Relaxed structures from a DFT study of Ni(CO)4 adsorbed on Ni/Si-terminated NiSi(010) (axes b < a < c)

They can include metastable forms and reference structures, such as a clean host or a free molecule. Learned potentials proposed many of the starting structures, and made any amorphous part.

A slab (C4Ni41O4Si40), relaxed in rev-vdW-DF2 with the first 32 atoms held:
89
Lattice="11.2008 0 0 -5.6004 10.3126 0 0 0 27.5" pbc="T T F"
Ni 1.742 0.04 6
Ni 7.342 0.04 6
Si -0.473 0.931 6
Si 5.128 0.931 6
Ni 1.058 2.618 6
Ni 6.659 2.618 6
Si 3.273 3.509 6
Si 8.873 3.509 6
Ni 1.742 5.196 6
Ni 7.343 5.196 6
Si -0.473 6.087 6
Si 5.128 6.087 6
Ni 1.058 7.774 6
Ni 6.659 7.774 6
Si -2.328 8.666 6
Si 3.273 8.666 6
Si 2.328 1.647 7.682
Si 7.928 1.647 7.682
Ni -1.058 2.538 7.682
Ni 4.542 2.538 7.682
Si 0.473 4.225 7.682
Si 6.073 4.225 7.682
Ni -1.742 5.117 7.682
Ni 3.858 5.117 7.682
Si -3.273 6.803 7.682
Si 2.328 6.803 7.682
Ni -1.058 7.695 7.682
Ni 4.542 7.695 7.682
Si 0.473 9.382 7.682
Si 6.073 9.382 7.682
Ni -1.742 10.273 7.682
Ni 3.858 10.273 7.682
Ni 7.352 0.028 9.326
Si -0.454 0.942 9.348
Si 8.868 3.503 9.349
Ni 7.351 5.206 9.33
Si 5.146 6.115 9.336
Ni 6.663 7.802 9.346
Ni 1.755 0.044 9.383
Si 5.135 0.936 9.354
Ni 1.05 2.637 9.357
Ni 6.661 2.63 9.379
Si 3.257 3.513 9.35
Ni 1.728 5.204 9.393
Si -0.471 6.104 9.355
Ni 1.061 7.784 9.377
Si -2.316 8.677 9.361
Si 3.297 8.659 9.362
Si 7.939 1.588 10.994
Si 2.345 1.66 11.03
Ni 4.535 2.554 11.036
Si 6.083 4.255 11.023
Ni -1.745 5.098 10.972
Ni 3.873 5.124 10.99
Si -3.271 6.818 11.011
Si 2.375 6.825 11.029
Si 0.475 9.394 11.034
Ni 3.889 10.264 11.001
Ni -1.097 2.532 11.067
Si 0.414 4.218 11.062
Ni -1.082 7.704 11.071
Ni 4.565 7.685 11.086
Si 6.079 9.347 11.068
Ni -1.701 10.296 11.059
Ni 6.693 2.658 12.507
Ni 1.728 5.254 12.52
Ni 1.077 7.819 12.544
Ni 1.741 0.079 12.556
Ni 7.339 0.088 12.593
Ni 1.074 2.649 12.57
Ni 7.435 5.231 12.601
Si 5.246 5.98 12.631
Si -0.394 0.91 12.662
Si 5.226 0.964 12.683
Si 3.193 3.524 12.663
Si -0.42 6.121 12.68
Ni 6.642 7.782 12.748
Si -2.384 8.674 12.677
Si 3.186 8.669 12.676
Si 8.81 3.364 12.767
C -1.968 5.345 13.525
O -1.625 4.094 14.119
Ni -3.036 6.805 14.47
C -1.832 8.316 14.567
C 6.554 7.915 14.667
O -1.132 8.755 15.402
O 5.899 8.39 15.507
C -2.874 6.118 16.11
O -2.757 5.652 17.148

A slab (C4Ni41O4Si40), relaxed in rev-vdW-DF2 with the first 32 atoms held:
89
Lattice="11.2008 0 0 -5.6004 10.3126 0 0 0 27.5" pbc="T T F"
Ni 1.742 0.04 6
Ni 7.342 0.04 6
Si -0.473 0.931 6
Si 5.128 0.931 6
Ni 1.058 2.618 6
Ni 6.659 2.618 6
Si 3.273 3.509 6
Si 8.873 3.509 6
Ni 1.742 5.196 6
Ni 7.343 5.196 6
Si -0.473 6.087 6
Si 5.128 6.087 6
Ni 1.058 7.774 6
Ni 6.659 7.774 6
Si -2.328 8.666 6
Si 3.273 8.666 6
Si 2.328 1.647 7.682
Si 7.928 1.647 7.682
Ni -1.058 2.538 7.682
Ni 4.542 2.538 7.682
Si 0.473 4.225 7.682
Si 6.073 4.225 7.682
Ni -1.742 5.117 7.682
Ni 3.858 5.117 7.682
Si -3.273 6.803 7.682
Si 2.328 6.803 7.682
Ni -1.058 7.695 7.682
Ni 4.542 7.695 7.682
Si 0.473 9.382 7.682
Si 6.073 9.382 7.682
Ni -1.742 10.273 7.682
Ni 3.858 10.273 7.682
Si -0.428 0.915 9.33
Si 8.85 3.533 9.315
Ni 1.765 5.205 9.336
Si -0.447 6.114 9.329
Si 5.137 6.115 9.338
Ni 1.755 0.044 9.358
Ni 7.318 0.043 9.411
Si 5.11 0.939 9.359
Ni 1.08 2.626 9.37
Ni 6.641 2.618 9.356
Si 3.28 3.495 9.364
Ni 7.333 5.222 9.355
Ni 1.069 7.796 9.366
Ni 6.656 7.802 9.354
Si -2.329 8.669 9.359
Si 3.28 8.667 9.368
Ni -1.031 2.567 10.929
Si 8.013 1.7 10.992
Si 6.072 4.177 11.009
Si 0.468 4.269 11.006
Ni -1.721 5.148 10.966
Ni 3.875 5.116 10.998
Si 2.333 6.775 11.035
Ni -1.084 7.683 11.045
Ni -1.73 10.28 11.025
Ni 3.885 10.274 10.986
Si 2.309 1.619 11.094
Ni 4.504 2.53 11.119
Si -3.311 6.836 11.055
Ni 4.556 7.681 11.081
Si 6.091 9.345 11.089
Si 0.423 9.377 11.077
Ni 7.398 0.126 12.48
Ni 7.397 5.178 12.508
Si -0.426 0.957 12.598
Ni 1.006 2.703 12.569
Ni 6.798 2.698 12.572
Ni 1.704 5.245 12.601
Si 5.269 5.965 12.598
Ni 1.031 7.773 12.556
Si 3.127 8.653 12.592
Ni 1.706 0.086 12.688
Si 5.316 1.008 12.669
Si 3.157 3.535 12.679
Si 8.956 3.509 12.682
Si -0.454 6.022 12.716
Si -2.348 8.46 12.752
Ni 6.639 7.771 12.851
C -2.255 10.108 13.605
O 4.361 0.557 14.038
C 5.969 8.009 14.63
Ni -3.514 8.976 14.826
O 5.089 7.817 15.375
C 1.447 0.045 15.815
C -2.489 7.89 15.849
O 1.138 0.961 16.431
O -1.855 7.238 16.547

A slab (C4Ni41O4Si40), relaxed in rev-vdW-DF2 with the first 32 atoms held:
89
Lattice="11.2008 0 0 -5.6004 10.3126 0 0 0 27.5" pbc="T T F"
Ni 1.742 0.04 6
Ni 7.342 0.04 6
Si -0.473 0.931 6
Si 5.128 0.931 6
Ni 1.058 2.618 6
Ni 6.659 2.618 6
Si 3.273 3.509 6
Si 8.873 3.509 6
Ni 1.742 5.196 6
Ni 7.343 5.196 6
Si -0.473 6.087 6
Si 5.128 6.087 6
Ni 1.058 7.774 6
Ni 6.659 7.774 6
Si -2.328 8.666 6
Si 3.273 8.666 6
Si 2.328 1.647 7.682
Si 7.928 1.647 7.682
Ni -1.058 2.538 7.682
Ni 4.542 2.538 7.682
Si 0.473 4.225 7.682
Si 6.073 4.225 7.682
Ni -1.742 5.117 7.682
Ni 3.858 5.117 7.682
Si -3.273 6.803 7.682
Si 2.328 6.803 7.682
Ni -1.058 7.695 7.682
Ni 4.542 7.695 7.682
Si 0.473 9.382 7.682
Si 6.073 9.382 7.682
Ni -1.742 10.273 7.682
Ni 3.858 10.273 7.682
Ni 1.75 0.043 9.345
Si -0.444 0.912 9.338
Si 8.843 3.535 9.318
Si -0.471 6.088 9.341
Ni 1.05 7.788 9.328
Si -2.332 8.691 9.341
Si 3.253 8.657 9.346
Ni 7.328 0.048 9.389
Si 5.118 0.938 9.373
Ni 1.075 2.625 9.395
Ni 6.66 2.633 9.393
Si 3.284 3.519 9.359
Ni 1.755 5.209 9.357
Ni 7.332 5.215 9.369
Si 5.103 6.107 9.366
Ni 6.654 7.791 9.354
Ni -1.071 2.545 10.908
Si 2.384 1.577 11.017
Si 8.016 1.662 11.023
Ni 4.535 2.531 11.042
Si 0.43 4.29 10.996
Si 6.012 4.258 11.025
Si -3.248 6.803 11.006
Si 2.304 6.816 11.039
Ni -1.061 7.693 10.969
Si 0.465 9.356 11.05
Ni 3.856 10.243 10.997
Ni -1.714 5.122 11.084
Ni 3.849 5.137 11.081
Ni 4.509 7.7 11.054
Si 6.091 9.391 11.065
Ni -1.712 10.256 11.117
Ni 0.988 2.635 12.373
Ni 7.337 0.101 12.536
Ni 6.738 2.713 12.476
Ni 7.337 5.245 12.543
Ni 6.684 7.781 12.549
Si 10.712 0.835 12.642
Ni 1.696 5.237 12.577
Ni 1.048 7.815 12.607
Si -2.386 8.582 12.639
Si 5.25 1.036 12.7
Si 3.138 3.474 12.678
Si 8.851 3.539 12.712
Si -0.44 6.124 12.724
Si 5.208 6.078 12.701
Si 3.169 8.653 12.694
Ni 1.687 0.023 12.833
C -0.337 2.275 13.826
C 3.283 2.175 14.104
O -1.365 3.121 14.084
O 4.237 1.312 14.197
Ni 1.467 2.059 14.618
C -4.107 10.251 14.684
O -4.304 9.661 15.668
C 1.163 2.515 16.3
O 0.978 2.862 17.378

A slab (C4Ni41O4Si40), relaxed in rev-vdW-DF2 with the first 32 atoms held:
89
Lattice="11.2008 0 0 -5.6004 10.3126 0 0 0 27.5" pbc="T T F"
Ni 1.742 0.04 6
Ni 7.342 0.04 6
Si -0.473 0.931 6
Si 5.128 0.931 6
Ni 1.058 2.618 6
Ni 6.659 2.618 6
Si 3.273 3.509 6
Si 8.873 3.509 6
Ni 1.742 5.196 6
Ni 7.343 5.196 6
Si -0.473 6.087 6
Si 5.128 6.087 6
Ni 1.058 7.774 6
Ni 6.659 7.774 6
Si -2.328 8.666 6
Si 3.273 8.666 6
Si 2.328 1.647 7.682
Si 7.928 1.647 7.682
Ni -1.058 2.538 7.682
Ni 4.542 2.538 7.682
Si 0.473 4.225 7.682
Si 6.073 4.225 7.682
Ni -1.742 5.117 7.682
Ni 3.858 5.117 7.682
Si -3.273 6.803 7.682
Si 2.328 6.803 7.682
Ni -1.058 7.695 7.682
Ni 4.542 7.695 7.682
Si 0.473 9.382 7.682
Si 6.073 9.382 7.682
Ni -1.742 10.273 7.682
Ni 3.858 10.273 7.682
Si -0.462 0.942 9.35
Si 5.139 0.94 9.349
Si 5.139 6.093 9.35
Ni 1.746 0.05 9.357
Ni 7.345 0.05 9.359
Ni 1.058 2.632 9.356
Ni 6.659 2.631 9.356
Si 3.266 3.518 9.351
Si 8.867 3.516 9.351
Ni 1.746 5.205 9.357
Ni 7.347 5.204 9.355
Si -0.463 6.096 9.351
Ni 1.058 7.787 9.361
Ni 6.659 7.786 9.358
Si -2.334 8.673 9.353
Si 3.264 8.674 9.35
Si 2.334 1.646 11.042
Si 7.933 1.647 11.045
Ni -1.077 2.547 11.028
Ni 4.526 2.545 11.023
Si 0.465 4.22 11.041
Si 6.069 4.218 11.041
Ni -1.724 5.125 11.024
Ni 3.879 5.123 11.029
Si -3.269 6.793 11.042
Si 2.338 6.795 11.043
Ni -1.077 7.701 11.031
Ni 4.528 7.7 11.017
Si 0.462 9.377 11.042
Si 6.062 9.381 11.037
Ni -1.724 10.287 11.026
Ni 3.874 10.287 11.024
Ni 1.733 0.078 12.58
Ni 7.337 0.072 12.579
Ni 1.061 2.654 12.585
Ni 6.662 2.655 12.588
Ni 1.74 5.225 12.58
Ni 7.34 5.228 12.587
Ni 1.064 7.808 12.579
Ni 6.654 7.81 12.577
Si -2.423 8.652 12.648
Si -0.397 0.919 12.665
Si 5.204 0.92 12.67
Si 3.195 3.485 12.67
Si 8.795 3.492 12.675
Si -0.392 6.068 12.665
Si 5.208 6.071 12.662
Si 3.197 8.649 12.655
O 2.939 6.054 15.799
O 8.428 0.647 15.919
O -1.329 8.437 15.955
C 2.383 6.994 16.152
C -0.22 8.44 16.248
C 2.318 9.981 16.232
Ni 1.511 8.453 16.78
C 1.546 8.393 18.59
O 1.564 8.35 19.735

A slab (C4Ni41O4Si40), relaxed in rev-vdW-DF2 with the first 32 atoms held:
89
Lattice="11.2008 0 0 -5.6004 10.3126 0 0 0 27.5" pbc="T T F"
Ni 1.742 0.04 6
Ni 7.342 0.04 6
Si -0.473 0.931 6
Si 5.128 0.931 6
Ni 1.058 2.618 6
Ni 6.659 2.618 6
Si 3.273 3.509 6
Si 8.873 3.509 6
Ni 1.742 5.196 6
Ni 7.343 5.196 6
Si -0.473 6.087 6
Si 5.128 6.087 6
Ni 1.058 7.774 6
Ni 6.659 7.774 6
Si -2.328 8.666 6
Si 3.273 8.666 6
Si 2.328 1.647 7.682
Si 7.928 1.647 7.682
Ni -1.058 2.538 7.682
Ni 4.542 2.538 7.682
Si 0.473 4.225 7.682
Si 6.073 4.225 7.682
Ni -1.742 5.117 7.682
Ni 3.858 5.117 7.682
Si -3.273 6.803 7.682
Si 2.328 6.803 7.682
Ni -1.058 7.695 7.682
Ni 4.542 7.695 7.682
Si 0.473 9.382 7.682
Si 6.073 9.382 7.682
Ni -1.742 10.273 7.682
Ni 3.858 10.273 7.682
Si -0.429 0.915 9.331
Si 8.85 3.533 9.315
Ni 1.765 5.204 9.336
Si -0.447 6.114 9.329
Si 5.136 6.115 9.338
Ni 1.755 0.044 9.359
Ni 7.318 0.043 9.411
Si 5.109 0.939 9.36
Ni 1.079 2.626 9.37
Ni 6.641 2.618 9.356
Si 3.28 3.495 9.364
Ni 7.333 5.221 9.355
Ni 1.069 7.796 9.367
Ni 6.656 7.802 9.354
Si -2.328 8.669 9.359
Si 3.28 8.667 9.368
Ni -1.031 2.567 10.93
Si 8.013 1.7 10.992
Si 6.072 4.178 11.009
Si 0.468 4.269 11.007
Ni -1.721 5.148 10.966
Ni 3.875 5.116 10.998
Si 2.332 6.775 11.035
Ni -1.084 7.682 11.044
Ni -1.729 10.28 11.027
Ni 3.885 10.274 10.987
Si 2.309 1.619 11.094
Ni 4.504 2.531 11.119
Si -3.311 6.836 11.054
Ni 4.555 7.68 11.081
Si 6.09 9.345 11.088
Si 0.423 9.378 11.077
Ni 7.397 0.126 12.48
Ni 7.397 5.179 12.509
Si -0.425 0.957 12.6
Ni 1.006 2.703 12.57
Ni 6.798 2.699 12.573
Ni 1.704 5.244 12.602
Si 5.268 5.966 12.6
Ni 1.029 7.772 12.556
Si 3.125 8.652 12.59
Ni 1.706 0.084 12.688
Si 5.316 1.01 12.67
Si 3.157 3.535 12.681
Si 8.956 3.51 12.682
Si -0.454 6.021 12.715
Ni 6.638 7.772 12.849
Si -2.346 8.459 12.751
C -2.255 10.11 13.604
O 4.361 0.557 14.039
C 5.963 8.03 14.621
Ni -3.5 8.962 14.825
O 5.073 7.865 15.361
C 1.496 0.032 15.835
C -2.497 7.837 15.83
O 1.217 0.949 16.462
O -1.885 7.15 16.514
